Relaxed point defects in SiIr2Al2 (P-3m1)

Each is one defect in a periodic cell, named by the atoms that it adds and removes. Nearby atoms may have rearranged, and its site needn't be the most stable one. Unless it was free, the lattice is the bulk crystal's, which may come from another functional.

One interstitial H atom (Al16HIr16Si8), relaxed in r2SCAN with the lattice free:
41
Lattice="4.0757 -7.0603 0.015 0.0193 -0.0111 10.4692 -12.2472 7.0709 -10.4992" pbc="T T T"
Al -8.195 2.267 -7.159
Al -10.22 5.882 -7.159
Ir -8.142 4.682 -6.115
Ir -6.121 1.17 -6.045
Si -4.081 -0.018 -5.235
Si -6.088 3.496 -4.926
Ir -10.169 5.852 -4.465
Ir -8.148 2.341 -4.434
Al -6.117 1.134 -3.325
Al -8.169 4.697 -3.34
Al -2.049 -1.195 -1.902
Al -8.159 2.342 -1.917
Al -4.083 2.338 -1.902
Al -10.193 5.866 -1.925
Ir -0.01 -2.367 -0.794
Ir -6.124 1.163 -0.809
Ir -2.043 1.16 -0.796
Ir -8.165 4.695 -0.825
Si 2.03 -3.544 0.013
Si -4.085 -0.015 -0.002
Si -0.014 -0.011 0
Si -6.126 3.518 -0.019
Ir -2.05 -1.19 0.814
Ir -8.163 2.341 0.799
Ir -4.084 2.339 0.801
Ir -10.211 5.876 0.784
Al -8.194 4.712 1.838
Al -0.003 -2.381 1.922
Al -6.109 1.164 1.907
Al -2.062 1.172 1.902
Al -1.983 -1.136 3.325
Al -4.074 2.333 3.332
H -6.979 4.01 3.437
Ir 0.004 -2.384 4.439
Ir -2.028 1.152 4.451
Si 2.054 -3.556 5.25
Si 0.026 -0.034 5.203
Ir -2.023 -1.214 6.051
Ir -4.05 2.319 6.058
Al 0.038 -2.369 7.159
Al -2.019 1.146 7.162
